Relaxed structures from a DFT study of interstitial H near the interface of amorphous Al2O3 on amorphous InGa3Zn2O8

They can include metastable forms and reference structures, such as a clean host or a free molecule. Learned potentials proposed many of the starting structures, and made any amorphous part.

A periodic cell (Al52Ga30HIn10O158Zn20, charge -1), relaxed in r2SCAN:
271
Lattice="11 0 0 0 11 0 0 0 25.3497" pbc="T T T"
Ga 8.417 4.189 0.244
H 9.807 5.129 0.156
O 7.876 9.317 0.209
In 2.683 3.964 0.299
O 0.322 9.966 0.268
Zn 7.41 0.244 0.576
Zn 3.658 0.779 0.656
O 5.609 7.256 0.761
Ga 9.603 9.126 0.918
Ga 3.578 7.352 1.004
O 5.811 3.272 1.187
O 3.807 5.481 1.203
In 0.189 6.27 1.233
O 1.615 7.822 1.205
Ga 5.772 5.326 1.255
O 7.681 5.418 1.476
O 2.976 2.378 1.648
O 9.018 3.027 1.561
Zn 10.946 2.977 1.593
O 0.353 1.078 1.716
O 3.309 10.238 1.739
Zn 1.473 9.793 1.875
O 8.966 10.537 2.134
O 6.25 0.412 2.171
O 9.831 7.711 2.29
O 0.605 4.576 2.41
Ga 6.014 2.165 2.592
O 3.886 7.931 2.834
Zn 8.237 6.566 2.931
Ga 10.268 0.441 3.073
Zn 8.468 3.904 3.143
O 5.756 5.652 3.137
O 7.184 8.101 3.304
Ga 2.747 2.066 3.415
O 0.326 9.855 3.534
Ga 3.785 9.936 3.475
In 7.213 10.12 3.493
Ga 5.53 7.429 3.557
O 7.265 2.532 3.905
O 4.596 2.562 3.863
O 0.917 6.788 3.897
Ga 10.657 8.116 3.937
Zn 4.538 4.568 3.978
O 2.756 0.412 4.126
Ga 1.158 4.88 4.136
O 10.014 1.802 4.307
O 8.69 5.318 4.379
Zn 2.742 7.22 4.375
O 5.327 9.835 4.458
O 1.71 3.02 4.561
O 2.975 5.29 4.813
O 8.547 10.727 4.973
O 2.827 9.01 5.098
Zn 1.463 10.431 5.096
Ga 8.281 1.591 5.169
O 4.976 7.336 5.331
Ga 5.399 2.477 5.581
O 9.98 8.048 5.617
O 5.83 4.266 5.713
Zn 10.687 2.885 5.829
O 0.432 4.71 5.879
O 6.598 1.2 6.089
Ga 4.45 8.957 6.075
In 7.756 4.996 6.247
O 8.728 2.895 6.495
Zn 4.747 5.856 6.452
In 2.369 3.903 6.574
Zn 10.666 6.372 6.589
In 9.078 9.623 6.692
O 0.446 10.344 6.674
O 3.96 2.446 6.758
O 4.477 10.518 7.093
O 7.053 9.217 7.265
O 0.928 2.435 7.443
Ga 6.279 10.864 7.357
O 9.122 5.804 7.517
O 1.281 7.089 7.456
O 6.256 6.062 7.684
Ga 0.798 8.783 7.728
Zn 1.521 0.567 7.765
O 3.579 5.116 7.805
O 4.117 8.126 7.917
O 8.842 0.293 8.097
Ga 4.424 1.948 8.464
In 8.023 2.244 8.472
O 10.068 8.867 8.471
O 6.112 1.197 8.698
Zn 2.821 6.739 8.715
In 6.135 7.87 8.807
O 1.935 9.673 8.822
Ga 3.818 9.843 8.812
O 3.132 0.796 8.979
Ga 5.42 4.863 8.966
O 7.102 4.021 9.061
Ga 0.343 2.738 9.203
Zn 8.746 5.14 9.265
O 9.633 3.251 9.535
O 4.496 3.319 9.684
O 5.466 9.728 9.72
O 0.197 0.913 9.774
O 1.592 3.949 9.827
Ga 9.562 10.94 9.796
Ga 9.474 7.918 9.915
O 4.854 6.317 10.007
O 7.745 7.363 10.01
Zn 1.839 0.078 10.389
O 10.011 6.239 10.411
Zn 6.315 0.261 10.57
O 8.195 1.017 10.586
O 2.028 6.945 10.592
Ga 3.064 3.347 10.829
O 9.798 9.48 10.994
In 0.709 5.39 11.186
O 2.976 9.792 11.236
O 2.457 1.744 11.534
In 9.172 2.585 11.676
Zn 7.882 6.298 11.733
Ga 4.478 6.343 11.803
Ga 2.201 8.28 11.875
O 5.316 1.016 12.066
O 0 3.528 12.066
O 8.199 4.435 12.131
O 3.531 4.669 12.054
Zn 3.676 0.142 12.477
O 6.119 6.856 12.454
O 10.3 1.03 12.816
Ga 1.075 1.506 12.793
Ga 9.874 9.105 12.843
O 3.516 7.483 12.959
O 8.541 7.817 12.976
O 0.653 8.33 12.99
O 0.678 5.64 13.29
Ga 6.201 1.833 13.413
O 1.987 0.002 13.477
O 8.045 2.086 13.622
Ga 6.783 8.217 13.55
O 6.001 3.645 13.676
Al 0.179 4.05 13.839
Zn 4.119 4.088 13.762
Al 7.844 4.064 13.822
O 6.606 10.012 13.782
O 1.398 2.767 14.027
Al 0.742 7.061 14.267
O 9.743 10.002 14.443
Ga 9.466 0.92 14.581
O 9.558 4 14.577
O 7.528 5.577 14.786
Al 3.786 7.491 14.814
O 4.236 5.684 14.989
O 5.549 1.33 15.125
O 5.81 7.586 15.095
O 3.436 9.289 15.089
Al 2.062 10.444 15.131
O 2.135 6.806 15.258
O 10.38 7.263 15.329
Al 6.515 10.814 15.322
O 3.339 3.41 15.509
Al 5.909 5.759 15.615
Al 8.82 6.466 15.709
Al 1.528 2.491 15.804
O 0.865 4.284 15.839
Al 2.57 5.121 15.834
O 8.111 0.344 15.91
O 10.596 1.89 15.865
Al 10.001 8.973 15.946
O 2.348 0.932 16.023
O 0.734 9.627 16.031
O 8.319 8.189 16.073
Al 4.843 2.672 16.166
Al 9.885 3.55 16.365
O 5.877 4.098 16.478
O 5.8 9.766 16.52
Al 6.657 8.178 16.732
Al 4.134 9.33 16.747
O 8.188 2.847 16.92
O 9.083 5.166 16.912
O 4.118 7.611 16.991
O 6.776 6.333 17.167
Al 7.415 4.397 17.341
Al 8.067 1.192 17.474
O 2.673 5.282 17.578
O 2.962 10.172 17.625
O 4.402 1.909 17.651
O 1.651 2.559 17.747
Al 1.217 9.6 17.77
Al 2.774 1 17.902
Al 2.956 6.95 18.136
O 10.294 9.103 18.111
O 10.43 3.459 18.192
O 1.498 7.935 18.24
O 6.646 0.575 18.308
Al 1.321 4.321 18.345
O 9.478 0.816 18.473
Al 0.037 1.798 18.533
O 6.979 8.495 18.451
O 1.003 0.207 18.561
O 0.244 5.71 18.598
Al 7.367 6.8 18.931
Al 9.594 5.033 18.964
Al 10.866 7.412 18.988
O 7.665 4.701 19.067
O 9.111 6.829 19.096
Al 5.234 1.504 19.195
Al 9.572 10.252 19.346
Al 6.48 9.997 19.373
O 4.81 9.274 19.569
O 3.461 0.896 19.651
O 3.578 6.759 19.748
O 2.037 4.225 20.043
O 6.044 6.339 20.006
O 6.092 2.796 20.126
O 0.596 1.904 20.242
O 8.075 10.088 20.209
Al 1.133 0.143 20.459
O 5.731 0.341 20.548
Al 6.249 4.598 20.464
Al 5.031 7.766 20.575
O 2.216 9.704 20.563
O 9.926 4.693 20.716
O 0.29 7.452 20.714
Al 3.916 10.416 20.652
Al 3.089 5.466 20.812
O 10.572 10.322 20.762
Al 1.47 3.018 21.24
O 4.514 4.553 21.353
Al 6.699 1.56 21.514
Al 1.86 8.139 21.532
O 6.441 8.468 21.464
Al 0.236 5.774 21.608
O 8.376 2.185 21.827
O 3.751 8.203 21.846
Al 8.884 3.954 21.939
O 7.332 4.838 21.913
O 1.994 6.277 21.913
Al 7.715 9.53 21.876
O 1.15 0.394 22.247
O 2.856 2.39 22.181
O 0.714 4.051 22.401
O 4.017 10.881 22.487
Al 4.302 3.309 22.596
Al 10.746 10.197 22.589
O 7.074 0.021 22.698
O 9.223 9.031 22.726
O 5.766 2.364 22.788
Al 2.614 0.814 23.023
O 10.171 5.99 23.015
O 0.953 8.847 23.041
Al 6.721 5.684 23.372
O 5.182 6.396 23.399
Al 8.849 1.736 23.543
Al 4.342 7.889 23.451
Al 5.481 10.793 23.524
O 9.397 3.509 23.647
Al 9.426 7.454 23.583
O 10.134 0.536 23.855
Al 0.06 4.229 24.029
O 7.746 7.017 24.036
O 5.533 9.106 24.086
O 4.2 3.452 24.34
O 6.837 4.367 24.56
O 3.034 8.033 24.63
O 2.195 0.654 24.69
Al 5.919 2.656 24.71
O 7.65 1.815 24.825
Al 1.217 8.459 24.789
O 5.259 0.869 24.916
O 0.55 2.748 25.033
O 1.191 5.272 24.98
O 10.4 7.756 25.047
Al 6.691 8.125 25.023
Al 0.485 0.871 25.196

A periodic cell (Al52Ga30HIn10O158Zn20, charge -1), relaxed in r2SCAN:
271
Lattice="11 0 0 0 11 0 0 0 25.3497" pbc="T T T"
O 0.567 9.989 0.1
Ga 8.337 3.83 0.215
In 2.485 3.871 0.435
Zn 7.559 0.428 0.734
Zn 3.62 0.669 0.691
O 5.495 7.233 0.669
Ga 5.513 5.272 0.933
Ga 3.423 7.336 0.995
H 7.901 7.584 1.034
Ga 9.095 8.755 1.01
O 5.791 3.197 1.196
O 9.011 5.288 1.247
O 3.655 5.446 1.182
O 1.5 7.705 1.196
In 10.993 6.171 1.267
O 8.885 2.682 1.616
O 0.29 0.956 1.722
O 2.99 2.287 1.702
Zn 10.846 2.843 1.712
O 3.272 10.107 1.734
Zn 1.386 9.696 1.827
O 6.274 0.369 2.22
O 8.905 10.362 2.16
O 0.769 4.416 2.347
O 9.885 7.658 2.44
Ga 6.02 2.113 2.624
O 5.989 5.539 2.782
Zn 8.269 6.398 2.763
O 3.908 7.82 2.801
Ga 10.236 0.28 3.082
Zn 8.65 3.692 3.208
Ga 5.587 7.292 3.392
O 7.249 7.963 3.395
Ga 2.8 1.999 3.472
Ga 3.783 9.837 3.459
In 7.214 10.011 3.543
O 0.367 9.794 3.576
O 4.628 2.547 3.875
Zn 4.758 4.573 3.866
O 0.992 6.682 3.937
O 7.245 2.473 3.976
Ga 10.749 8.032 4.008
Ga 1.256 4.787 4.092
O 2.838 0.339 4.154
O 10.005 1.763 4.24
O 8.717 5.207 4.302
Zn 2.825 7.105 4.377
O 5.338 9.77 4.439
O 1.711 2.9 4.611
O 3.104 5.141 4.697
O 8.609 10.661 4.972
O 2.87 8.915 5.077
Zn 1.528 10.367 5.106
Ga 8.326 1.519 5.194
O 5.003 7.215 5.194
Ga 5.514 2.471 5.551
O 5.915 4.285 5.611
O 10.113 8.004 5.706
Zn 10.771 2.822 5.793
O 0.522 4.663 5.852
Ga 4.524 8.867 6.013
O 6.664 1.163 6.134
In 7.847 4.96 6.204
Zn 4.82 5.816 6.428
O 8.805 2.843 6.487
In 2.454 3.847 6.54
Zn 10.771 6.293 6.622
O 4.082 2.445 6.747
In 9.135 9.573 6.714
O 0.517 10.31 6.693
O 4.526 10.453 7.04
O 7.101 9.171 7.247
O 0.986 2.415 7.447
Ga 6.312 10.814 7.376
O 9.19 5.74 7.503
O 1.352 7.038 7.503
O 6.321 6.018 7.664
Ga 0.851 8.736 7.736
Zn 1.555 0.547 7.765
O 3.647 5.077 7.775
O 4.198 8.061 7.84
O 8.878 0.253 8.106
Ga 4.472 1.922 8.459
In 8.062 2.209 8.465
O 10.13 8.845 8.495
O 6.147 1.155 8.713
Zn 2.897 6.696 8.722
Ga 3.866 9.795 8.736
In 6.187 7.829 8.785
O 2.008 9.594 8.846
O 3.174 0.757 8.936
Ga 5.46 4.831 8.95
O 7.138 3.984 9.064
Ga 0.382 2.725 9.197
Zn 8.782 5.122 9.263
O 9.667 3.224 9.535
O 4.528 3.294 9.681
O 5.496 9.692 9.681
O 0.245 0.888 9.762
O 1.62 3.946 9.827
Ga 9.599 10.932 9.811
Ga 9.522 7.9 9.933
O 4.874 6.295 9.978
O 7.793 7.323 9.992
Zn 1.899 0.056 10.372
O 10.07 6.221 10.393
Zn 6.325 0.238 10.572
O 8.221 1.005 10.586
O 2.11 6.927 10.627
Ga 3.095 3.344 10.821
O 9.81 9.471 11.006
In 0.757 5.386 11.197
O 3.003 9.799 11.281
O 2.469 1.75 11.52
In 9.175 2.597 11.672
Zn 7.868 6.31 11.738
Ga 4.457 6.367 11.775
Ga 2.21 8.293 11.894
O 3.539 4.677 12.044
O 5.328 1.024 12.056
O 0.01 3.535 12.075
O 8.209 4.455 12.13
O 6.103 6.897 12.422
Zn 3.682 0.167 12.498
O 10.3 1.048 12.816
Ga 1.074 1.544 12.776
Ga 9.872 9.117 12.858
O 3.521 7.491 12.973
O 8.532 7.832 12.98
O 0.653 8.345 12.999
O 0.677 5.658 13.3
Ga 6.201 1.862 13.399
O 1.981 0.044 13.478
Ga 6.77 8.241 13.541
O 8.045 2.112 13.619
O 6.002 3.674 13.666
Al 0.173 4.07 13.85
Zn 4.121 4.127 13.763
Al 7.842 4.093 13.822
O 6.606 10.04 13.772
O 1.392 2.788 14.033
Al 0.737 7.08 14.279
O 9.731 10.025 14.45
Ga 9.465 0.944 14.58
O 9.55 4.03 14.588
O 7.52 5.613 14.782
Al 3.783 7.523 14.818
O 4.232 5.716 14.998
O 5.543 1.363 15.113
O 5.802 7.623 15.09
O 3.428 9.325 15.086
Al 2.056 10.485 15.125
O 2.132 6.836 15.269
O 10.374 7.293 15.34
Al 6.513 10.848 15.309
O 3.337 3.442 15.506
Al 5.904 5.8 15.617
Al 8.809 6.5 15.714
Al 1.523 2.522 15.808
O 0.866 4.313 15.848
Al 2.571 5.15 15.84
O 8.1 0.383 15.912
O 10.582 1.921 15.87
O 2.349 0.967 16.028
Al 9.996 9.008 15.964
O 0.732 9.672 16.025
O 8.31 8.22 16.085
Al 4.841 2.705 16.159
Al 9.858 3.574 16.376
O 5.87 4.136 16.472
O 5.796 9.81 16.512
Al 6.646 8.223 16.742
Al 4.13 9.376 16.739
O 9.051 5.194 16.92
O 8.165 2.882 16.953
O 4.118 7.658 16.994
O 6.744 6.382 17.175
Al 7.386 4.436 17.363
Al 8.054 1.219 17.481
O 2.667 5.317 17.586
O 2.97 10.217 17.634
O 4.404 1.959 17.655
O 1.644 2.593 17.751
Al 1.225 9.648 17.759
Al 2.778 1.044 17.907
Al 2.947 6.992 18.127
O 10.282 9.147 18.083
O 10.421 3.491 18.189
O 1.49 7.976 18.203
O 6.631 0.622 18.327
Al 1.287 4.361 18.325
O 9.473 0.846 18.47
Al 0.031 1.828 18.533
O 6.951 8.55 18.467
O 1.004 0.242 18.566
O 0.213 5.753 18.551
Al 7.347 6.85 18.937
Al 10.852 7.455 18.936
Al 9.565 5.082 18.956
O 7.615 4.794 19.082
O 9.094 6.888 19.072
Al 5.236 1.566 19.205
Al 9.577 10.284 19.341
Al 6.474 10.056 19.415
O 4.795 9.365 19.599
O 3.48 0.958 19.66
O 3.552 6.818 19.751
O 1.967 4.276 20.045
O 6.07 2.91 20.128
O 6.052 6.451 20.082
O 0.582 1.922 20.246
O 8.082 10.142 20.213
Al 1.119 0.174 20.474
Al 6.233 4.706 20.525
O 5.781 0.462 20.604
O 0.299 7.505 20.646
Al 4.993 7.852 20.61
O 2.216 9.75 20.568
O 9.88 4.736 20.687
Al 3.896 10.49 20.668
Al 3.036 5.516 20.796
O 10.57 10.355 20.762
Al 1.399 3.072 21.238
O 4.464 4.616 21.34
Al 6.648 1.799 21.5
Al 1.831 8.165 21.522
O 6.361 8.661 21.498
Al 0.14 5.864 21.556
O 1.907 6.26 21.916
O 3.698 8.209 21.873
Al 7.719 9.615 21.877
O 8.339 2.361 21.95
O 7.28 4.898 22.023
Al 8.943 4.19 22.128
O 2.801 2.506 22.204
O 1.161 0.405 22.274
O 0.507 4.001 22.405
O 4.033 10.959 22.476
Al 10.745 10.203 22.598
Al 4.223 3.459 22.661
O 9.204 9.104 22.685
O 7.174 0.162 22.795
O 5.701 2.506 22.837
O 9.916 6.103 22.802
Al 2.627 0.899 23.017
O 0.888 8.796 22.997
Al 8.538 1.37 23.443
Al 6.665 5.803 23.435
O 5.061 6.348 23.366
Al 9.329 7.54 23.548
Al 4.277 7.873 23.488
Al 5.474 10.782 23.547
O 10.058 0.532 23.82
O 9.309 3.812 23.921
O 7.628 7.193 23.956
Al 0.068 4.021 24.079
O 5.437 9.114 24.102
O 4.1 3.522 24.426
O 2.934 7.988 24.619
O 2.25 0.842 24.681
O 7.578 1.995 24.818
Al 5.737 2.612 24.755
O 6.7 4.648 24.846
Al 1.123 8.431 24.774
O 5.204 0.87 24.909
O 0.976 5.204 25.002
O 0.496 2.655 25.124
O 10.264 7.8 25.053
Al 6.677 8.248 25.106
Al 0.506 0.78 25.191
O 7.755 9.668 25.309

A periodic cell (Al52Ga30HIn10O158Zn20, net moment 1 μB), relaxed in r2SCAN:
271
Lattice="11 0 0 0 11 0 0 0 25.3497" pbc="T T T"
Ga 8.291 3.741 0.151
O 7.868 9.356 0.196
O 0.28 9.898 0.252
In 2.516 3.893 0.411
H 8.558 6.195 0.368
Zn 7.505 0.275 0.694
Zn 3.607 0.679 0.677
O 5.612 7.173 0.72
Ga 9.588 9.094 0.926
Ga 5.531 5.218 0.972
O 8.838 5.537 1.03
Ga 3.463 7.357 0.99
O 3.673 5.468 1.137
O 5.79 3.178 1.187
O 1.545 7.776 1.192
In 0.107 6.232 1.352
O 9.023 2.946 1.61
O 0.332 0.955 1.744
O 2.973 2.292 1.669
Zn 10.965 2.839 1.683
O 3.306 10.089 1.696
Zn 1.438 9.786 1.892
O 8.968 10.546 2.114
O 6.247 0.342 2.171
O 9.853 7.762 2.326
O 0.73 4.453 2.354
Ga 6.023 2.088 2.62
O 6.01 5.504 2.8
O 3.932 7.815 2.769
Zn 8.31 6.434 2.918
O 7.239 8.017 3.06
Ga 10.252 0.37 3.178
Ga 5.614 7.285 3.336
Zn 8.756 3.602 3.366
Ga 3.844 9.847 3.431
Ga 2.821 2.015 3.461
In 7.274 10.029 3.49
O 0.369 9.833 3.589
O 0.943 6.709 3.782
O 7.283 2.424 3.918
O 4.642 2.536 3.862
Zn 4.778 4.577 3.929
Ga 10.722 8.08 3.968
O 2.842 0.328 4.086
Ga 1.265 4.794 4.098
O 9.987 1.912 4.241
O 8.742 5.22 4.321
Zn 2.785 7.13 4.312
O 5.405 9.754 4.387
O 1.75 2.942 4.584
O 3.097 5.218 4.666
O 8.715 10.693 4.89
O 2.943 8.905 5.022
Zn 1.605 10.351 5.136
Ga 8.298 1.516 5.224
O 5.16 7.213 5.158
Ga 5.469 2.434 5.578
O 5.903 4.243 5.619
O 10.023 7.98 5.627
O 0.515 4.707 5.829
Zn 10.696 2.907 5.887
Ga 4.61 8.847 5.976
O 6.637 1.107 6.08
In 7.805 4.981 6.25
Zn 4.803 5.853 6.413
O 8.742 2.863 6.496
In 2.429 3.861 6.566
Zn 10.749 6.33 6.623
O 4.029 2.422 6.741
In 9.137 9.576 6.694
O 0.555 10.284 6.694
O 4.528 10.446 6.988
O 7.094 9.157 7.183
O 0.942 2.455 7.445
Ga 6.31 10.8 7.397
O 9.201 5.728 7.511
O 1.357 7.051 7.461
O 6.321 6.008 7.641
Zn 1.499 0.585 7.773
O 3.654 5.089 7.755
O 4.223 8.044 7.779
Ga 0.867 8.738 7.784
O 8.854 0.253 8.074
Ga 4.439 1.918 8.459
In 8.039 2.219 8.492
O 10.124 8.846 8.482
O 6.127 1.172 8.691
Zn 2.908 6.712 8.704
Ga 3.861 9.786 8.675
In 6.2 7.822 8.767
O 3.145 0.735 8.906
Ga 5.455 4.83 8.948
O 2.033 9.524 8.918
O 7.135 4.005 9.099
Ga 0.373 2.741 9.226
Zn 8.787 5.131 9.282
O 9.65 3.223 9.535
O 5.504 9.709 9.607
O 0.256 0.874 9.719
O 4.516 3.293 9.671
O 1.638 3.963 9.801
Ga 9.598 10.922 9.781
Ga 9.52 7.907 9.935
O 4.874 6.309 9.956
O 7.796 7.31 9.984
Zn 1.911 0.048 10.38
O 10.089 6.234 10.386
Zn 6.304 0.236 10.564
O 8.21 0.991 10.564
O 2.154 6.948 10.624
Ga 3.095 3.354 10.823
O 9.817 9.475 11.002
In 0.794 5.421 11.157
O 3.018 9.824 11.331
O 2.461 1.771 11.537
In 9.141 2.581 11.654
Zn 7.857 6.306 11.739
Ga 4.443 6.382 11.754
Ga 2.219 8.313 11.902
O 5.328 1.04 12.049
O 0.009 3.522 11.976
O 3.53 4.691 12.04
O 8.242 4.462 12.155
O 6.093 6.899 12.411
Zn 3.683 0.196 12.524
O 10.3 1.093 12.837
Ga 1.08 1.579 12.804
Ga 9.872 9.106 12.851
O 3.513 7.483 12.981
O 8.525 7.83 12.977
O 0.659 8.34 13.007
O 0.646 5.649 13.283
Ga 6.194 1.878 13.395
O 1.973 0.087 13.502
Ga 6.76 8.243 13.527
O 8.039 2.125 13.632
O 5.999 3.689 13.666
Al 0.076 4.059 13.686
Zn 4.12 4.149 13.76
Al 7.841 4.089 13.835
O 6.594 10.04 13.764
O 1.305 2.861 14.079
Al 0.734 7.062 14.275
O 9.738 10.027 14.441
Ga 9.468 0.946 14.588
O 9.572 4.036 14.602
O 7.526 5.605 14.796
Al 3.772 7.509 14.812
O 4.235 5.713 15.017
O 5.538 1.367 15.108
O 5.798 7.622 15.085
O 3.398 9.313 15.083
Al 2.034 10.487 15.13
O 2.123 6.801 15.272
O 10.373 7.287 15.338
Al 6.508 10.853 15.296
O 3.326 3.436 15.501
Al 5.907 5.796 15.618
Al 8.81 6.499 15.722
Al 1.495 2.518 15.845
O 8.098 0.375 15.908
O 10.578 1.905 15.905
Al 2.593 5.138 15.883
Al 9.992 9.002 15.947
O 2.339 0.962 16.041
O 0.722 9.667 16.041
O 0.899 4.288 16.131
O 8.308 8.22 16.085
Al 4.834 2.704 16.156
Al 9.893 3.58 16.393
O 5.868 4.131 16.476
O 5.785 9.822 16.505
Al 6.631 8.225 16.722
Al 4.118 9.383 16.716
O 8.173 2.881 16.942
O 9.059 5.194 16.932
O 4.133 7.673 17.012
O 6.748 6.383 17.174
Al 7.391 4.427 17.354
Al 8.067 1.222 17.467
O 2.734 5.324 17.627
O 4.404 1.956 17.656
O 2.978 10.21 17.656
O 1.644 2.535 17.81
Al 1.223 9.633 17.769
Al 2.781 1.035 17.917
O 10.28 9.119 18.1
O 10.398 3.468 18.218
Al 1.269 4.357 18.218
Al 2.975 6.999 18.151
O 1.504 7.969 18.23
O 6.634 0.633 18.322
O 6.945 8.56 18.448
O 9.454 0.818 18.492
O 0.986 0.206 18.599
Al 0.022 1.811 18.551
O 0.215 5.75 18.563
Al 9.568 5.068 18.945
Al 7.35 6.856 18.915
Al 10.853 7.446 18.942
O 7.609 4.786 19.078
O 9.092 6.878 19.092
Al 5.234 1.57 19.203
Al 9.551 10.245 19.341
Al 6.484 10.087 19.357
O 3.51 0.941 19.67
O 4.85 9.365 19.68
O 3.563 6.83 19.787
O 1.95 4.267 20.033
O 6.054 2.934 20.116
O 6.065 6.46 20.078
O 8.053 10.064 20.228
O 0.551 1.892 20.273
Al 1.074 0.148 20.482
Al 6.248 4.721 20.498
O 5.836 0.485 20.624
O 2.2 9.745 20.59
O 9.889 4.704 20.672
O 0.292 7.5 20.666
Al 5.012 7.836 20.651
Al 3.872 10.475 20.675
Al 3.025 5.494 20.781
O 10.528 10.317 20.778
Al 1.39 3.061 21.218
O 4.46 4.616 21.37
Al 6.657 1.853 21.461
Al 0.152 5.831 21.52
Al 1.831 8.146 21.524
O 6.353 8.542 21.676
O 1.908 6.25 21.92
O 3.689 8.217 21.888
Al 7.699 9.559 21.889
O 8.338 2.339 21.971
O 7.287 4.884 22.015
Al 8.97 4.209 22.126
O 2.768 2.452 22.225
O 1.105 0.379 22.284
O 0.516 3.995 22.406
O 4.012 10.942 22.481
Al 4.206 3.401 22.633
Al 10.723 10.167 22.589
O 9.187 9.053 22.725
O 5.706 2.472 22.834
O 9.891 6.047 22.76
O 7.201 0.076 22.873
Al 2.573 0.835 23.037
O 0.897 8.805 23.036
Al 8.519 1.317 23.437
Al 6.67 5.756 23.433
O 5.113 6.404 23.432
Al 9.365 7.483 23.542
Al 4.299 7.91 23.477
Al 5.465 10.796 23.519
O 10.028 0.471 23.864
O 9.319 3.798 23.926
Al 0.083 3.999 24.079
O 7.713 7.051 24.131
O 5.451 9.145 24.163
O 4.085 3.484 24.4
O 2.966 8.002 24.623
O 2.163 0.575 24.697
Al 5.723 2.605 24.747
O 6.676 4.555 24.803
Al 1.145 8.393 24.783
O 5.19 0.866 24.896
O 7.602 1.919 24.862
O 0.951 5.182 25.045
O 10.343 7.682 25.018
O 0.549 2.604 25.07
Al 6.643 8.19 25.065
Al 0.441 0.755 25.21
